Relaxed surfaces of TaCu5Ba4Nd2O14 (P4/mbm)

Miller indices refer to the conventional cell with roughly a = 5.5 Å, c = 23.9 Å. A slab's termination, or an adsorbate's site, needn't be the most stable one. Unless it was free, the lattice is the bulk crystal's, which may come from another functional.

A (100) slab (16 Ba, 20 Cu, 8 Nd, 56 O and 4 Ta atoms), relaxed in r2SCAN:
104
Lattice="5.5352 0 0 0 24.0555 0 0 0 26.8678" pbc="T T F"
O 1.66 0 8.248
O 3.952 4.515 8.161
O 1.62 7.819 8.239
O 1.62 16.237 8.239
O 3.952 19.541 8.161
Ba 2.758 2.337 9.055
Ba 2.758 21.719 9.055
O 5.373 1.895 9.227
O 5.373 22.16 9.227
Cu 5.298 4.304 9.341
Nd 2.742 6.109 9.273
Ba 2.804 9.822 9.304
Ba 2.804 14.233 9.304
Nd 2.742 17.947 9.273
Cu 5.298 19.751 9.341
Ta 0.199 0 9.357
Cu 0.219 8.032 9.388
Cu 0.025 12.028 9.422
Cu 0.219 16.023 9.388
O 0.013 10.236 9.525
O 0.013 13.82 9.525
O 3.792 0 10.333
O 1.369 4.524 10.391
O 4.14 7.642 10.428
O 4.14 16.414 10.428
O 1.369 19.532 10.391
O 4.136 4.554 10.86
O 1.389 7.604 10.893
O 1.389 16.451 10.893
O 4.136 19.502 10.86
O 1.044 0 11.017
Ta 2.861 0 12.006
O 2.705 1.963 12.016
Ba 5.502 2.378 12.045
Cu 2.693 4.318 12.049
Nd 5.533 6.07 12.034
O 2.827 10.234 11.988
Cu 2.833 12.028 12.005
O 2.827 13.822 11.988
Nd 5.533 17.985 12.034
Cu 2.693 19.738 12.049
Ba 5.502 21.677 12.045
O 2.705 22.092 12.016
Cu 2.851 7.813 12.061
Ba 0.07 9.784 12.119
Ba 0.07 14.272 12.119
Cu 2.851 16.242 12.061
O 4.407 0 13.153
O 1.241 4.523 13.331
O 4.313 7.635 13.323
O 4.313 16.421 13.323
O 1.241 19.533 13.331
O 4.009 4.523 13.538
O 1.545 7.635 13.546
O 1.545 16.42 13.546
O 4.009 19.533 13.538
O 1.64 0 13.716
Ba 2.735 2.378 14.825
Cu 5.46 4.318 14.82
Nd 2.765 6.071 14.836
Cu 0.084 7.813 14.808
Ba 2.838 9.784 14.75
Ba 2.838 14.272 14.75
Cu 0.084 16.242 14.808
Nd 2.765 17.985 14.836
Cu 5.46 19.737 14.82
Ba 2.735 21.677 14.825
Ta 0.094 0 14.864
O 5.473 1.963 14.854
O 0.06 10.234 14.881
Cu 0.066 12.028 14.864
O 0.06 13.822 14.881
O 5.473 22.092 14.854
O 3.811 0 15.853
O 1.369 4.554 16.01
O 4.156 7.604 15.977
O 4.156 16.451 15.977
O 1.369 19.502 16.01
O 1.373 7.642 16.441
O 1.373 16.414 16.441
O 1.024 0 16.537
O 4.137 4.524 16.478
O 4.137 19.531 16.478
O 2.781 10.236 17.345
O 2.781 13.82 17.345
Cu 2.792 12.028 17.448
Ta 2.967 0 17.513
Cu 2.531 4.305 17.529
Cu 2.987 8.033 17.482
Cu 2.987 16.023 17.482
Cu 2.531 19.751 17.529
O 2.605 1.895 17.643
Nd 5.51 6.109 17.597
Ba 0.037 9.823 17.565
Ba 0.037 14.233 17.565
Nd 5.51 17.946 17.597
O 2.605 22.16 17.643
Ba 5.526 2.337 17.815
Ba 5.526 21.719 17.815
O 4.428 0 18.622
O 4.388 7.819 18.63
O 4.388 16.237 18.63
O 1.185 4.515 18.709
O 1.185 19.54 18.709

A (100) slab (16 Ba, 20 Cu, 8 Nd, 56 O and 4 Ta atoms, net moment 3.8 μB), relaxed in r2SCAN with the first 42 atoms held:
104
Lattice="5.5352 0 0 0 24.0555 0 0 0 26.6138" pbc="T T F"
Ta 2.768 0 12.054
O 2.768 1.967 12.054
Ba 0 2.405 12.054
Cu 2.768 4.399 12.054
Nd 0 6.092 12.054
Cu 2.768 7.808 12.054
Ba 0 9.76 12.054
O 2.768 10.233 12.054
Cu 2.768 12.028 12.054
O 2.768 13.823 12.054
Ba 0 14.296 12.054
Cu 2.768 16.248 12.054
Nd 0 17.964 12.054
Cu 2.768 19.657 12.054
Ba 0 21.65 12.054
O 2.768 22.088 12.054
O 4.411 0 13.179
O 1.381 4.565 13.435
O 4.148 4.565 13.441
O 1.385 7.625 13.439
O 4.153 7.625 13.437
O 1.385 16.43 13.439
O 4.153 16.43 13.437
O 1.381 19.491 13.435
O 4.148 19.491 13.441
O 1.643 0 13.698
Ta 0 0 14.822
O 0 1.967 14.822
Ba 2.768 2.405 14.822
Cu 0 4.399 14.822
Nd 2.768 6.092 14.822
Cu 0 7.808 14.822
Ba 2.768 9.76 14.822
O 0 10.233 14.822
Cu 0 12.028 14.822
O 0 13.823 14.822
Ba 2.768 14.296 14.822
Cu 0 16.248 14.822
Nd 2.768 17.964 14.822
Cu 0 19.657 14.822
Ba 2.768 21.65 14.822
O 0 22.088 14.822
O 4.246 4.467 8.147
O 4.246 19.589 8.147
O 1.253 4.46 8.155
O 1.315 7.776 8.184
O 4.201 7.765 8.192
O 1.315 16.28 8.184
O 4.201 16.291 8.192
O 1.253 19.596 8.155
O 1.601 0 8.329
Ba 2.733 2.376 8.898
Ba 2.733 21.68 8.898
Nd 2.748 6.1 9.008
Nd 2.748 17.956 9.008
Ba 2.768 9.653 9.115
Ba 2.768 14.403 9.115
Cu 0.003 12.028 9.336
O 5.318 1.871 9.394
Cu 5.513 4.412 9.4
Cu 5.529 7.781 9.373
Cu 5.529 16.274 9.373
Cu 5.513 19.644 9.4
O 5.318 22.185 9.394
Ta 0.156 0 9.459
O 0.003 10.332 9.556
O 0.003 13.724 9.556
O 3.71 0 10.405
O 1.34 4.564 10.721
O 4.157 4.63 10.718
O 1.36 7.631 10.738
O 1.36 16.425 10.738
O 4.157 19.426 10.718
O 1.34 19.491 10.721
O 4.188 7.665 10.751
O 4.188 16.391 10.751
O 0.983 0 11.149
O 3.813 0 15.986
O 1.345 4.563 16.307
O 1.338 7.609 16.348
O 4.19 7.597 16.343
O 1.338 16.447 16.348
O 4.19 16.458 16.343
O 1.345 19.492 16.307
O 4.167 4.534 16.356
O 4.167 19.522 16.356
O 1.019 0 16.582
Nd 5.533 6.052 17.36
Ba 0.002 9.822 17.355
Ba 0.002 14.234 17.355
Nd 5.533 18.003 17.36
Ta 2.892 0 17.615
Ba 5.499 2.256 17.576
Cu 2.747 3.89 17.577
Cu 2.769 8.283 17.554
O 2.769 10.234 17.575
O 2.769 13.822 17.575
Cu 2.769 15.773 17.554
Cu 2.747 20.166 17.577
Ba 5.499 21.8 17.576
Cu 2.769 12.028 17.679
O 2.554 1.908 17.858
O 2.554 22.148 17.858
O 4.401 0 18.661

A (001) slab (8 Ba, 10 Cu, 4 Nd, 28 O and 2 Ta atoms, net moment 0.5 μB), relaxed in r2SCAN with the first 30 atoms held:
52
Lattice="5.5352 0 0 0 5.5352 0 0 0 37.9038" pbc="T T F"
Ba 2.768 0 12.436
Ba 0 2.768 12.436
Cu 0 0 14.388
Cu 2.768 2.768 14.388
O 1.385 1.383 14.571
O 4.153 1.385 14.571
O 1.383 4.15 14.571
O 4.15 4.153 14.571
Nd 2.768 0 16.104
Nd 0 2.768 16.104
O 1.381 1.387 17.631
O 4.148 1.381 17.631
O 4.154 4.148 17.631
O 1.387 4.154 17.631
Cu 0 0 17.797
Cu 2.768 2.768 17.797
Ba 2.768 0 19.79
Ba 0 2.768 19.79
O 0 0 20.228
O 2.768 2.768 20.228
Ta 0 0 22.196
O 1.643 1.124 22.196
O 4.411 1.643 22.196
Ta 2.768 2.768 22.196
O 1.124 3.892 22.196
O 3.892 4.411 22.196
O 0 0 24.163
O 2.768 2.768 24.163
Ba 2.768 0 24.601
Ba 0 2.768 24.601
Ba 2.768 0 7.919
Ba 0 2.768 7.919
O 0 0 8.107
O 2.768 2.768 8.107
Cu 0 0 9.942
Cu 2.768 2.768 9.941
O 0 0 11.703
O 2.768 2.768 11.702
Cu 0 0 26.553
Cu 2.768 2.768 26.553
O 1.379 1.388 26.709
O 4.147 1.379 26.709
O 4.156 4.147 26.709
O 1.388 4.156 26.709
Nd 2.768 0 28.364
Nd 0 2.768 28.364
O 1.385 1.383 29.729
O 4.152 1.385 29.729
O 1.383 4.15 29.729
O 4.15 4.152 29.729
Cu 0 0 30.019
Cu 2.768 2.768 30.019

A (101) slab (16 Ba, 20 Cu, 8 Nd, 56 O and 4 Ta atoms), relaxed in r2SCAN with the first 46 atoms held:
104
Lattice="5.5352 0 0 0 24.6841 0 0 0 28.6298" pbc="T T F"
Cu 0 5.127 12.02
Ba 0 19.237 12.427
Ba 2.768 7.029 12.458
O 2.768 19.664 12.525
O 1.387 1.656 12.638
O 4.154 1.655 12.644
O 0 7.49 12.564
O 1.385 13.839 12.606
O 4.153 13.84 12.604
Cu 0 9.239 12.966
Ta 2.768 21.581 12.966
O 1.383 4.638 13.329
O 4.15 4.639 13.326
O 1.381 16.823 13.288
O 4.148 16.822 13.294
O 0 10.988 13.369
O 2.768 23.498 13.407
Ba 2.768 11.449 13.475
Ba 0 23.925 13.506
Cu 0 13.351 13.913
Cu 2.768 1.184 13.953
O 4.411 21.329 14.062
Nd 0 2.834 14.332
Nd 2.768 15.024 14.297
O 1.643 21.213 14.568
Cu 2.768 4.506 14.717
Cu 0 16.674 14.677
Ba 2.768 18.616 15.124
Ba 0 6.408 15.155
O 0 19.043 15.222
O 1.381 1.036 15.336
O 4.148 1.034 15.341
O 2.768 6.869 15.261
O 1.383 13.219 15.303
O 4.15 13.219 15.301
Cu 2.768 8.618 15.663
Ta 0 20.961 15.663
O 1.385 4.018 16.026
O 4.153 4.018 16.024
O 1.387 16.202 15.986
O 4.154 16.201 15.991
O 2.768 10.368 16.066
O 0 22.878 16.105
Ba 0 10.829 16.172
Ba 2.768 23.305 16.203
Cu 2.768 12.731 16.61
O 4.76 16.538 7.82
Cu 0.143 15.14 8.65
Nd 2.889 16.128 9.116
Cu 0.102 17.498 9.182
O 1.728 22.434 9.332
O 5.292 20.481 9.626
Ba 2.796 20.017 9.717
Ba 0.029 7.316 9.848
O 1.365 14.431 9.877
O 4.148 14.454 10.004
O 4.097 2.161 10.141
O 2.738 8.226 10.061
Ta 0.199 22.21 10.322
Cu 2.752 9.93 10.361
O 1.464 17.575 10.491
O 4.13 17.449 10.627
O 5.4 24.07 10.632
Ba 2.825 24.579 10.671
O 1.309 5.29 10.787
O 4.215 5.424 10.832
Ba 5.527 12.148 10.779
O 2.764 11.62 10.857
Cu 2.76 13.893 11.192
Cu 5.438 1.754 11.286
O 3.787 21.957 11.341
Nd 2.882 3.617 11.502
Nd 0.003 15.646 11.666
O 1.026 21.752 11.949
Cu 2.772 17.346 11.985
Cu 0.004 0.511 16.645
O 3.794 20.789 16.681
Nd 2.77 2.212 16.964
Nd 0.115 14.24 17.128
Cu 2.671 16.103 17.344
O 1.02 20.585 17.288
Cu 5.528 3.965 17.438
O 5.532 6.238 17.772
O 1.447 12.433 17.798
O 4.077 12.568 17.843
Ba 2.759 5.709 17.851
O 1.363 0.409 18.002
Ba 0.058 17.962 17.959
O 2.633 18.471 17.998
O 4.231 0.283 18.138
Cu 5.52 7.927 18.269
Ta 2.967 20.331 18.307
O 1.329 15.696 18.489
O 1.381 3.404 18.626
O 5.506 9.632 18.569
O 4.133 3.427 18.752
Ba 2.797 10.541 18.782
Ba 0.028 22.524 18.913
O 2.524 22.058 19.006
O 4.496 20.107 19.298
Cu 2.87 0.361 19.448
Nd 0.121 1.731 19.514
Cu 2.911 2.718 19.98
O 1.992 1.32 20.81
